Relaxed structures: P41212 TeO2(110) on P-3m1 Mg3Sb2(0001)

2 cells of TeO2(110) on 6 of Mg3Sb2(0001), with [001] along [1-100]; the film is strained by +3.9% and +1.2% in the plane and −1.2% along its normal. The learned potential PET-MAD placed the film on the substrate, for up to three pairs of terminations. DFT then relaxed up to 6 Å on each side of the interface, with the rest of the substrate held and the rest of the film rigid, and the same atoms of each slab alone.

The interface (72 Mg, 96 O, 48 Sb and 48 Te atoms), relaxed in r2SCAN+rVV10:
264
Lattice="0 7.8965 0 -13.6772 0 0 0 0 64" pbc="T T F"
Mg -11.4 1.322 7.706
Mg -6.841 1.322 7.706
Mg -2.282 1.322 7.706
Mg -9.12 5.27 7.706
Mg -4.561 5.27 7.706
Mg -0.002 5.27 7.706
Sb -9.12 2.638 8.417
Sb -4.561 2.638 8.417
Sb -0.002 2.638 8.417
Sb -11.399 6.586 8.417
Sb -6.84 6.586 8.417
Sb -2.281 6.586 8.417
Mg -13.669 0.003 10.154
Mg -9.11 0.003 10.154
Mg -4.551 0.003 10.154
Mg -11.39 3.952 10.154
Mg -6.831 3.952 10.154
Mg -2.272 3.952 10.154
Sb -11.397 1.315 11.742
Sb -6.838 1.315 11.742
Sb -2.279 1.315 11.742
Sb -9.117 5.263 11.742
Sb -4.558 5.263 11.742
Sb 0.001 5.263 11.742
Mg -9.118 2.632 12.748
Mg -4.559 2.632 12.748
Mg 0 2.632 12.748
Mg -11.398 6.58 12.748
Mg -6.839 6.58 12.748
Mg -2.28 6.58 12.748
Mg -11.398 1.316 14.665
Mg -6.839 1.316 14.665
Mg -2.28 1.316 14.665
Mg -9.118 5.264 14.665
Mg -4.559 5.264 14.665
Mg 0 5.264 14.665
Sb -9.118 2.632 15.671
Sb -4.559 2.632 15.671
Sb 0 2.632 15.671
Sb -11.398 6.58 15.671
Sb -6.839 6.58 15.671
Sb -2.28 6.58 15.671
Mg -9.118 0 17.308
Mg -4.559 0 17.308
Mg 0 0 17.308
Mg -11.398 3.948 17.308
Mg -6.839 3.948 17.308
Mg -2.28 3.948 17.308
Sb -11.398 1.316 18.946
Sb -6.839 1.316 18.946
Sb -2.28 1.316 18.946
Sb -9.118 5.264 18.946
Sb -4.559 5.264 18.946
Sb 0 5.264 18.946
Mg -9.118 2.632 19.951
Mg -4.559 2.632 19.951
Mg 0 2.632 19.951
Mg -11.398 6.58 19.951
Mg -6.839 6.58 19.951
Mg -2.28 6.58 19.951
Mg -11.398 1.316 21.869
Mg -6.839 1.316 21.869
Mg -2.28 1.316 21.869
Mg -9.118 5.264 21.869
Mg -4.559 5.264 21.869
Mg 0 5.264 21.869
Sb -9.118 2.632 22.874
Sb -4.559 2.632 22.874
Sb 0 2.632 22.874
Sb -11.398 6.58 22.874
Sb -6.839 6.58 22.874
Sb -2.28 6.58 22.874
Mg -9.118 0 24.512
Mg -4.559 0 24.512
Mg 0 0 24.512
Mg -11.398 3.948 24.512
Mg -6.839 3.948 24.512
Mg -2.28 3.948 24.512
Sb -11.398 1.316 26.149
Sb -6.839 1.316 26.149
Sb -2.28 1.316 26.149
Sb -9.118 5.264 26.149
Sb -4.559 5.264 26.149
Sb 0 5.264 26.149
Mg -9.118 2.632 27.154
Mg -4.559 2.632 27.154
Mg 0 2.632 27.154
Mg -11.398 6.58 27.154
Mg -6.839 6.58 27.154
Mg -2.28 6.58 27.154
Mg -11.398 1.316 29.072
Mg -6.839 1.316 29.072
Mg -2.28 1.316 29.072
Mg -9.118 5.264 29.072
Mg -4.559 5.264 29.072
Mg 0 5.264 29.072
Sb -13.672 2.64 30.044
Sb -9.128 2.615 30.006
Sb -11.381 6.614 30.024
Sb -6.807 6.609 30.014
Sb -2.283 6.585 30.017
Sb -4.549 2.633 30.072
Mg -11.345 3.904 31.386
Mg -1.528 4.402 31.874
Mg -5.607 4.295 32.283
Mg -4.399 1.02 32.463
Mg -13.205 1.169 32.465
Sb -7.959 5.955 32.493
Sb -12.826 6.181 32.573
Mg -8.549 3.116 32.829
Sb -3.625 6.178 32.91
Mg -10.269 7.487 32.92
Sb -1.887 2.057 33.708
Sb -11.058 2.418 33.821
Sb -6.244 2.246 34.149
Mg -1.46 7.018 34.538
Mg -7.776 0.008 34.716
O -0.133 5.619 34.82
O -9.772 7.386 34.922
Mg -12.156 4.562 35.362
Te -1.123 3.943 35.671
Te -11.441 7.673 35.847
Te -4.41 6.534 35.894
O -7.075 6.635 35.987
O -2.61 7.357 36.079
Mg -2.804 1.362 36.491
Te -8.485 5.421 36.462
O -11.382 5.897 36.57
Mg -6.106 2.655 36.911
O -4.104 4.992 37.018
O -10.768 0.694 37.333
O -4.541 1.503 37.311
O -1.386 2.078 37.59
O -7.17 4.365 37.64
O -7.831 1.858 37.908
O -0.574 4.783 38.063
O -12.522 2.674 38.602
O -9.763 3.928 38.622
O -5.686 2.962 39.029
Te -0.898 3.23 39.011
O -3.034 3.636 39.044
Te -7.823 3.249 39.131
Te -4.206 5.109 39.131
Te -11.364 1.313 39.217
Te -10.997 5.27 39.207
Te -4.496 1.442 39.275
Te -1.027 7.147 39.332
Te -7.745 7.375 39.329
O -2.995 6.574 39.356
O -12.559 7.787 39.444
O -5.794 0.035 39.471
O -9.905 6.711 39.6
O -1.457 0.675 40.511
O -8.29 0.847 40.535
O -7.391 5.917 40.492
O -0.54 5.834 40.583
O -10.848 4.725 41.125
O -4.05 4.782 41.24
O -11.818 1.931 41.282
O -4.968 1.889 41.329
O -9.276 2.775 42.128
O -2.437 2.775 42.128
O -13.352 3.914 42.132
O -6.514 3.914 42.132
Te -11.313 3.349 42.387
Te -4.474 3.349 42.387
Te -8.091 1.365 42.567
Te -1.253 1.365 42.567
Te -7.713 5.315 42.563
Te -0.875 5.315 42.563
Te -11.313 7.29 42.748
Te -4.475 7.29 42.748
O -13.346 6.705 43.003
O -6.508 6.705 43.003
O -9.282 7.86 43.016
O -2.444 7.86 43.016
O -11.815 0.801 43.892
O -4.977 0.801 43.892
O -10.825 5.876 43.892
O -3.986 5.876 43.892
O -8.367 1.933 44.58
O -1.528 1.933 44.58
O -7.402 4.755 44.575
O -0.563 4.755 44.575
O -12.695 2.775 45.466
O -5.856 2.775 45.466
O -9.933 3.914 45.469
O -3.094 3.914 45.469
Te -7.893 3.349 45.724
Te -1.055 3.349 45.724
Te -11.511 1.365 45.904
Te -4.672 1.365 45.904
Te -11.132 5.315 45.9
Te -4.294 5.315 45.9
Te -7.894 7.29 46.085
Te -1.055 7.29 46.085
O -9.927 6.705 46.341
O -3.088 6.705 46.341
O -12.702 7.86 46.353
O -5.863 7.86 46.353
O -8.396 0.801 47.229
O -1.557 0.801 47.229
O -7.405 5.876 47.229
O -0.567 5.876 47.229
O -11.786 1.933 47.917
O -4.947 1.933 47.917
O -10.821 4.755 47.912
O -3.982 4.755 47.912
O -9.276 2.775 48.803
O -2.437 2.775 48.803
O -13.352 3.914 48.807
O -6.514 3.914 48.807
Te -11.313 3.349 49.062
Te -4.474 3.349 49.062
Te -8.091 1.365 49.242
Te -1.253 1.365 49.242
Te -7.713 5.315 49.237
Te -0.875 5.315 49.237
Te -11.313 7.29 49.422
Te -4.475 7.29 49.422
O -13.346 6.705 49.678
O -6.508 6.705 49.678
O -9.282 7.86 49.69
O -2.444 7.86 49.69
O -11.813 0.875 50.492
O -4.974 0.875 50.492
O -10.859 5.933 50.659
O -4.02 5.933 50.659
O -8.276 1.948 51.257
O -1.437 1.948 51.257
O -7.377 4.779 51.268
O -0.539 4.779 51.268
O -9.885 3.911 52.124
O -3.046 3.911 52.124
O -12.64 2.734 52.349
O -5.801 2.734 52.349
Te -7.879 3.372 52.439
Te -1.04 3.372 52.439
Te -11.501 1.236 52.549
Te -4.663 1.236 52.549
Te -11.108 5.263 52.671
Te -4.269 5.263 52.671
Te -7.866 7.103 52.838
Te -1.028 7.103 52.838
O -12.686 7.707 52.884
O -5.847 7.707 52.884
O -9.954 6.631 53.235
O -3.115 6.631 53.235
O -8.269 0.867 53.989
O -1.43 0.867 53.989
O -7.389 5.812 54.005
O -0.55 5.812 54.005
O -11.433 1.381 54.664
O -4.594 1.381 54.664
O -11.06 4.321 54.652
O -4.221 4.321 54.652
O -13.558 2.846 55.487
O -6.72 2.846 55.487
Te -7.853 1.367 55.79
Te -1.015 1.367 55.79
Te -11.415 2.89 55.767
Te -4.576 2.89 55.767
O -9.343 2.427 56.163
O -2.504 2.427 56.163

The strained slab of P41212 TeO2(110) alone (96 O and 48 Te atoms), relaxed in r2SCAN+rVV10:
144
Lattice="0 7.8965 0 -13.6772 0 0 0 0 33.6" pbc="T T F"
O -13.431 6.347 6.576
O -6.592 6.329 6.566
Te -8.091 5.301 6.931
Te -1.249 5.311 6.932
Te -11.366 6.828 6.963
Te -4.532 6.822 6.962
O -9.221 6.767 7.21
O -2.386 6.771 7.212
O -11.709 0.364 8.063
O -4.883 0.354 8.065
O -11.335 5.33 8.063
O -4.495 5.323 8.062
O -8.532 1.877 8.686
O -1.693 1.876 8.686
O -7.69 4.795 8.724
O -0.852 4.798 8.723
O -12.812 2.678 9.49
O -5.975 2.675 9.49
O -10.082 3.75 9.833
O -3.244 3.747 9.835
Te -8.072 3.143 9.872
Te -1.233 3.144 9.871
Te -11.664 1.314 10.054
Te -4.827 1.311 10.055
Te -11.262 5.173 10.169
Te -4.424 5.172 10.168
O -10.123 6.663 10.348
O -3.285 6.662 10.346
Te -8.045 7.306 10.278
Te -1.206 7.307 10.278
O -12.886 7.863 10.586
O -6.048 7.862 10.592
O -8.566 0.807 11.439
O -1.727 0.808 11.438
O -7.65 5.886 11.45
O -0.811 5.888 11.451
O -11.883 1.98 12.053
O -5.043 1.98 12.053
O -10.944 4.809 12.215
O -4.106 4.809 12.215
O -9.399 2.762 13.03
O -2.561 2.762 13.03
O -13.476 3.901 13.034
O -6.637 3.901 13.034
Te -11.436 3.336 13.288
Te -4.598 3.336 13.288
Te -8.215 1.352 13.469
Te -1.376 1.352 13.469
Te -7.837 5.302 13.464
Te -0.998 5.302 13.464
Te -11.437 7.277 13.649
Te -4.598 7.277 13.649
O -13.47 6.692 13.905
O -6.631 6.692 13.905
O -9.406 7.846 13.917
O -2.567 7.846 13.917
O -11.939 0.788 14.793
O -5.1 0.788 14.793
O -10.948 5.863 14.793
O -4.11 5.863 14.793
O -8.49 1.92 15.481
O -1.652 1.92 15.481
O -7.525 4.742 15.476
O -0.686 4.742 15.476
O -12.819 2.762 16.367
O -5.98 2.762 16.367
O -10.056 3.901 16.371
O -3.218 3.901 16.371
Te -8.017 3.336 16.626
Te -1.178 3.336 16.626
Te -11.634 1.352 16.806
Te -4.796 1.352 16.806
Te -11.256 5.302 16.802
Te -4.417 5.302 16.802
Te -8.018 7.277 16.986
Te -1.179 7.277 16.986
O -10.051 6.692 17.242
O -3.212 6.692 17.242
O -12.825 7.846 17.254
O -5.987 7.846 17.254
O -8.52 0.788 18.13
O -1.681 0.788 18.13
O -7.529 5.863 18.131
O -0.69 5.863 18.131
O -11.909 1.92 18.818
O -5.071 1.92 18.818
O -10.944 4.742 18.814
O -4.106 4.742 18.814
O -9.399 2.762 19.704
O -2.561 2.762 19.704
O -13.476 3.901 19.708
O -6.637 3.901 19.708
Te -11.436 3.336 19.963
Te -4.598 3.336 19.963
Te -8.215 1.352 20.143
Te -1.376 1.352 20.143
Te -7.837 5.302 20.139
Te -0.998 5.302 20.139
Te -11.437 7.277 20.324
Te -4.598 7.277 20.324
O -13.47 6.692 20.579
O -6.631 6.692 20.579
O -9.406 7.846 20.591
O -2.567 7.846 20.591
O -11.937 0.861 21.393
O -5.098 0.861 21.393
O -10.982 5.919 21.56
O -4.144 5.919 21.56
O -8.399 1.935 22.158
O -1.561 1.935 22.158
O -7.501 4.765 22.169
O -0.662 4.765 22.169
O -10.008 3.897 23.026
O -3.17 3.897 23.026
O -12.764 2.72 23.25
O -5.925 2.72 23.25
Te -8.002 3.358 23.34
Te -1.164 3.358 23.34
Te -11.625 1.222 23.451
Te -4.786 1.222 23.451
Te -11.231 5.25 23.572
Te -4.393 5.25 23.572
Te -7.99 7.09 23.739
Te -1.151 7.09 23.739
O -12.809 7.693 23.785
O -5.971 7.693 23.785
O -10.077 6.618 24.136
O -3.239 6.618 24.136
O -8.392 0.853 24.89
O -1.554 0.853 24.89
O -7.513 5.799 24.907
O -0.674 5.799 24.907
O -11.557 1.368 25.566
O -4.718 1.368 25.566
O -11.183 4.308 25.554
O -4.345 4.308 25.554
O -6.843 2.832 26.388
O -0.004 2.832 26.388
Te -7.977 1.354 26.691
Te -1.138 1.354 26.691
Te -11.539 2.876 26.669
Te -4.7 2.876 26.669
O -9.466 2.414 27.065
O -2.628 2.414 27.065

The interface (72 Mg, 96 O, 48 Sb and 48 Te atoms), relaxed in r2SCAN+rVV10:
264
Lattice="0 7.8965 0 -13.6772 0 0 0 0 64" pbc="T T F"
Mg -11.4 1.322 7.181
Mg -6.841 1.322 7.181
Mg -2.282 1.322 7.181
Mg -9.12 5.27 7.181
Mg -4.561 5.27 7.181
Mg -0.002 5.27 7.181
Sb -9.12 2.638 7.893
Sb -4.561 2.638 7.893
Sb -0.002 2.638 7.893
Sb -11.399 6.586 7.893
Sb -6.84 6.586 7.893
Sb -2.281 6.586 7.893
Mg -13.669 0.003 9.629
Mg -9.11 0.003 9.629
Mg -4.551 0.003 9.629
Mg -11.39 3.952 9.629
Mg -6.831 3.952 9.629
Mg -2.272 3.952 9.629
Sb -11.397 1.315 11.217
Sb -6.838 1.315 11.217
Sb -2.279 1.315 11.217
Sb -9.117 5.263 11.217
Sb -4.558 5.263 11.217
Sb 0.001 5.263 11.217
Mg -9.118 2.632 12.223
Mg -4.559 2.632 12.223
Mg 0 2.632 12.223
Mg -11.398 6.58 12.223
Mg -6.839 6.58 12.223
Mg -2.28 6.58 12.223
Mg -11.398 1.316 14.141
Mg -6.839 1.316 14.141
Mg -2.28 1.316 14.141
Mg -9.118 5.264 14.141
Mg -4.559 5.264 14.141
Mg 0 5.264 14.141
Sb -9.118 2.632 15.146
Sb -4.559 2.632 15.146
Sb 0 2.632 15.146
Sb -11.398 6.58 15.146
Sb -6.839 6.58 15.146
Sb -2.28 6.58 15.146
Mg -9.118 0 16.784
Mg -4.559 0 16.784
Mg 0 0 16.784
Mg -11.398 3.948 16.784
Mg -6.839 3.948 16.784
Mg -2.28 3.948 16.784
Sb -11.398 1.316 18.421
Sb -6.839 1.316 18.421
Sb -2.28 1.316 18.421
Sb -9.118 5.264 18.421
Sb -4.559 5.264 18.421
Sb 0 5.264 18.421
Mg -9.118 2.632 19.427
Mg -4.559 2.632 19.427
Mg 0 2.632 19.427
Mg -11.398 6.58 19.427
Mg -6.839 6.58 19.427
Mg -2.28 6.58 19.427
Mg -11.398 1.316 21.344
Mg -6.839 1.316 21.344
Mg -2.28 1.316 21.344
Mg -9.118 5.264 21.344
Mg -4.559 5.264 21.344
Mg 0 5.264 21.344
Sb -9.118 2.632 22.349
Sb -4.559 2.632 22.349
Sb 0 2.632 22.349
Sb -11.398 6.58 22.349
Sb -6.839 6.58 22.349
Sb -2.28 6.58 22.349
Mg -9.118 0 23.987
Mg -4.559 0 23.987
Mg 0 0 23.987
Mg -11.398 3.948 23.987
Mg -6.839 3.948 23.987
Mg -2.28 3.948 23.987
Sb -11.398 1.316 25.624
Sb -6.839 1.316 25.624
Sb -2.28 1.316 25.624
Sb -9.118 5.264 25.624
Sb -4.559 5.264 25.624
Sb 0 5.264 25.624
Mg -9.118 2.632 26.63
Mg -4.559 2.632 26.63
Mg 0 2.632 26.63
Mg -11.398 6.58 26.63
Mg -6.839 6.58 26.63
Mg -2.28 6.58 26.63
Mg -11.398 1.316 28.547
Mg -6.839 1.316 28.547
Mg -2.28 1.316 28.547
Mg -9.118 5.264 28.547
Mg -4.559 5.264 28.547
Mg 0 5.264 28.547
Sb -9.119 2.626 29.526
Sb -4.554 2.63 29.504
Sb -0.003 2.63 29.501
Sb -11.394 6.585 29.509
Sb -6.84 6.577 29.512
Sb -2.283 6.586 29.487
Mg -13.601 7.866 31.249
Mg -11.434 3.968 31.279
Mg -6.815 3.969 31.285
Mg -2.338 4.109 31.256
Mg -4.618 7.827 31.256
Mg -9.145 7.896 31.268
Sb -2.285 1.345 32.423
Sb -6.779 1.341 32.783
Sb -9.201 5.288 32.837
Sb -0.046 5.323 32.772
Sb -11.506 1.381 32.869
Sb -4.568 5.214 32.969
Mg -6.897 6.587 33.552
Mg -0.175 2.72 33.71
Mg -9.155 2.606 33.785
Mg -2.249 6.66 33.888
Mg -4.42 2.54 33.956
Mg -11.49 6.54 33.987
O -2.636 7.453 35.573
O -8.845 2.359 35.679
O -4.182 1.862 35.759
O -11.642 7.189 35.778
Te -4.285 0.056 36.237
Te -7.196 2.914 36.342
Te -11.371 0.982 36.397
Te -1.084 2.469 36.556
O -13.233 1.272 37.103
O -0.578 4.153 37.319
O -6.791 1.408 37.397
O -7.938 4.122 37.578
O -3.619 0.311 38.037
O -10.543 0.363 38.034
O -4.458 5.448 38.028
O -11.165 5.257 38.261
O -1.895 6.239 38.834
O -8.688 6.401 38.94
O -5.978 7.381 39.142
O -12.828 7.254 39.188
Te -0.712 4.851 39.29
Te -10.769 6.703 39.277
Te -3.934 6.675 39.26
Te -7.585 4.959 39.431
Te -0.249 0.827 39.544
Te -7.124 0.922 39.469
Te -3.978 2.947 39.606
Te -10.722 3.045 39.648
O -12.849 2.333 39.735
O -1.927 3.486 39.772
O -6.012 2.407 39.872
O -8.815 3.633 40.055
O -3.508 1.547 40.773
O -10.374 1.587 40.809
O -11.354 4.354 40.845
O -4.387 4.385 40.765
O -1 5.588 41.441
O -6.934 0.493 41.505
O -0.118 0.535 41.488
O -7.836 5.555 41.463
O -12.189 6.364 42.376
O -5.351 6.364 42.376
O -9.427 7.504 42.38
O -2.588 7.504 42.38
Te -7.388 6.939 42.635
Te -0.549 6.939 42.635
Te -10.627 1.008 42.811
Te -3.788 1.008 42.811
Te -11.005 4.955 42.815
Te -4.166 4.955 42.815
Te -7.388 2.983 42.996
Te -0.55 2.983 42.996
O -9.421 2.398 43.251
O -2.583 2.398 43.251
O -12.196 3.553 43.264
O -5.357 3.553 43.264
O -6.9 1.569 44.14
O -0.061 1.569 44.14
O -7.89 4.39 44.14
O -1.052 4.39 44.14
O -10.315 0.448 44.823
O -3.477 0.448 44.823
O -11.28 5.522 44.828
O -4.442 5.522 44.828
O -8.77 6.364 45.714
O -1.931 6.364 45.714
O -12.846 7.504 45.718
O -6.008 7.504 45.718
Te -10.807 6.939 45.972
Te -3.968 6.939 45.972
Te -7.207 1.008 46.148
Te -0.369 1.008 46.148
Te -7.586 4.955 46.153
Te -0.747 4.955 46.153
Te -10.808 2.983 46.333
Te -3.969 2.983 46.333
O -12.841 2.398 46.589
O -6.002 2.398 46.589
O -8.777 3.553 46.601
O -1.938 3.553 46.601
O -10.319 1.569 47.477
O -3.48 1.569 47.477
O -11.31 4.39 47.477
O -4.471 4.39 47.477
O -6.896 0.448 48.16
O -0.057 0.448 48.16
O -7.861 5.522 48.165
O -1.022 5.522 48.165
O -12.189 6.364 49.051
O -5.351 6.364 49.051
O -9.427 7.504 49.055
O -2.588 7.504 49.055
Te -7.388 6.939 49.31
Te -0.549 6.939 49.31
Te -10.627 1.008 49.486
Te -3.788 1.008 49.486
Te -11.005 4.955 49.49
Te -4.166 4.955 49.49
Te -7.388 2.983 49.67
Te -0.55 2.983 49.67
O -9.421 2.398 49.926
O -2.583 2.398 49.926
O -12.196 3.553 49.938
O -5.357 3.553 49.938
O -6.95 1.533 50.809
O -0.112 1.533 50.809
O -7.866 4.392 50.841
O -1.027 4.392 50.841
O -10.35 0.5 51.504
O -3.512 0.5 51.504
O -11.232 5.556 51.501
O -4.394 5.556 51.501
O -8.72 6.423 52.358
O -1.882 6.423 52.358
O -12.804 7.51 52.469
O -5.966 7.51 52.469
Te -10.75 6.964 52.675
Te -3.912 6.964 52.675
Te -7.577 4.976 52.838
Te -0.739 4.976 52.838
Te -7.121 1.057 52.885
Te -0.283 1.057 52.885
Te -10.725 2.845 53.028
Te -3.886 2.845 53.028
O -12.811 2.503 53.181
O -5.973 2.503 53.181
O -8.745 3.626 53.391
O -1.906 3.626 53.391
O -10.329 1.528 54.208
O -3.49 1.528 54.208
O -11.303 4.361 54.192
O -4.464 4.361 54.192
O -7.786 5.731 54.879
O -0.947 5.731 54.879
O -6.852 0.574 54.962
O -0.014 0.574 54.962
O -11.846 6.479 55.736
O -5.007 6.479 55.736
Te -6.896 6.926 55.992
Te -0.058 6.926 55.992
Te -11.164 4.645 56.096
Te -4.325 4.645 56.096
O -12.689 3.982 56.787
O -5.851 3.982 56.787

The strained slab of P41212 TeO2(110) alone (96 O and 48 Te atoms), relaxed in r2SCAN+rVV10:
144
Lattice="0 7.8965 0 -13.6772 0 0 0 0 34.56" pbc="T T F"
O -9.025 0.134 6.589
O -2.254 0.113 6.566
Te -10.508 0.768 7.36
Te -3.709 0.777 7.363
Te -7.919 2.997 7.455
Te -1.089 2.994 7.453
O -9.802 2.562 7.747
O -2.97 2.559 7.749
O -7.02 1.797 8.532
O -0.192 1.788 8.526
O -7.938 4.529 8.481
O -1.099 4.524 8.483
O -10.302 0.397 9.227
O -3.469 0.393 9.224
O -11.277 5.483 9.233
O -4.442 5.479 9.236
O -12.868 7.592 10.029
O -6.031 7.593 10.031
O -8.81 6.458 10.266
O -1.972 6.457 10.265
Te -10.893 6.801 10.402
Te -4.055 6.8 10.402
Te -7.203 1.031 10.597
Te -0.365 1.029 10.594
Te -7.668 5.015 10.563
Te -0.83 5.013 10.562
Te -10.875 3.033 10.764
Te -4.036 3.033 10.765
O -12.907 2.477 11.041
O -6.068 2.478 11.047
O -8.828 3.584 10.976
O -1.989 3.582 10.976
O -10.403 1.621 11.924
O -3.563 1.622 11.925
O -11.299 4.452 11.93
O -4.461 4.451 11.931
O -6.922 0.454 12.578
O -0.084 0.454 12.577
O -7.82 5.505 12.623
O -0.981 5.505 12.623
O -12.192 6.378 13.501
O -5.354 6.378 13.501
O -9.43 7.517 13.505
O -2.591 7.517 13.505
Te -7.391 6.952 13.76
Te -0.552 6.952 13.76
Te -10.629 1.021 13.936
Te -3.791 1.021 13.936
Te -11.008 4.968 13.94
Te -4.169 4.968 13.94
Te -7.391 2.996 14.12
Te -0.553 2.996 14.12
O -9.424 2.412 14.376
O -2.586 2.412 14.376
O -12.199 3.566 14.388
O -5.36 3.566 14.388
O -6.902 1.582 15.265
O -0.064 1.582 15.265
O -7.893 4.404 15.265
O -1.055 4.404 15.265
O -10.318 0.461 15.948
O -3.479 0.461 15.948
O -11.283 5.536 15.953
O -4.444 5.536 15.953
O -8.773 6.378 16.838
O -1.934 6.378 16.838
O -12.849 7.517 16.843
O -6.011 7.517 16.843
Te -10.81 6.952 17.097
Te -3.971 6.952 17.097
Te -7.21 1.021 17.273
Te -0.371 1.021 17.273
Te -7.588 4.968 17.277
Te -0.75 4.968 17.277
Te -10.81 2.996 17.458
Te -3.972 2.996 17.458
O -12.843 2.412 17.713
O -6.005 2.412 17.713
O -8.78 3.566 17.726
O -1.941 3.566 17.726
O -10.322 1.582 18.602
O -3.483 1.582 18.602
O -11.312 4.404 18.602
O -4.474 4.404 18.602
O -6.899 0.461 19.285
O -0.06 0.461 19.285
O -7.864 5.536 19.29
O -1.025 5.536 19.29
O -12.192 6.378 20.176
O -5.354 6.378 20.176
O -9.43 7.517 20.18
O -2.591 7.517 20.18
Te -7.391 6.952 20.434
Te -0.552 6.952 20.434
Te -10.629 1.021 20.61
Te -3.791 1.021 20.61
Te -11.008 4.968 20.615
Te -4.169 4.968 20.615
Te -7.391 2.996 20.795
Te -0.553 2.996 20.795
O -9.424 2.412 21.051
O -2.586 2.412 21.051
O -12.199 3.566 21.063
O -5.36 3.566 21.063
O -6.953 1.547 21.934
O -0.115 1.547 21.934
O -7.869 4.406 21.966
O -1.03 4.406 21.966
O -10.353 0.514 22.629
O -3.514 0.514 22.629
O -11.235 5.569 22.626
O -4.396 5.569 22.626
O -8.723 6.436 23.482
O -1.884 6.436 23.482
O -12.807 7.523 23.594
O -5.968 7.523 23.594
Te -10.753 6.977 23.799
Te -3.914 6.977 23.799
Te -7.124 1.07 24.009
Te -0.286 1.07 24.009
Te -7.58 4.99 23.963
Te -0.741 4.99 23.963
Te -10.727 2.858 24.152
Te -3.889 2.858 24.152
O -12.814 2.517 24.306
O -5.976 2.517 24.306
O -8.748 3.639 24.516
O -1.909 3.639 24.516
O -10.332 1.541 25.332
O -3.493 1.541 25.332
O -11.306 4.375 25.317
O -4.467 4.375 25.317
O -7.788 5.744 26.004
O -0.95 5.744 26.004
O -6.855 0.587 26.087
O -0.017 0.587 26.087
O -11.849 6.492 26.861
O -5.01 6.492 26.861
Te -6.899 6.94 27.117
Te -0.061 6.94 27.117
Te -11.167 4.659 27.221
Te -4.328 4.659 27.221
O -12.692 3.995 27.912
O -5.853 3.995 27.912
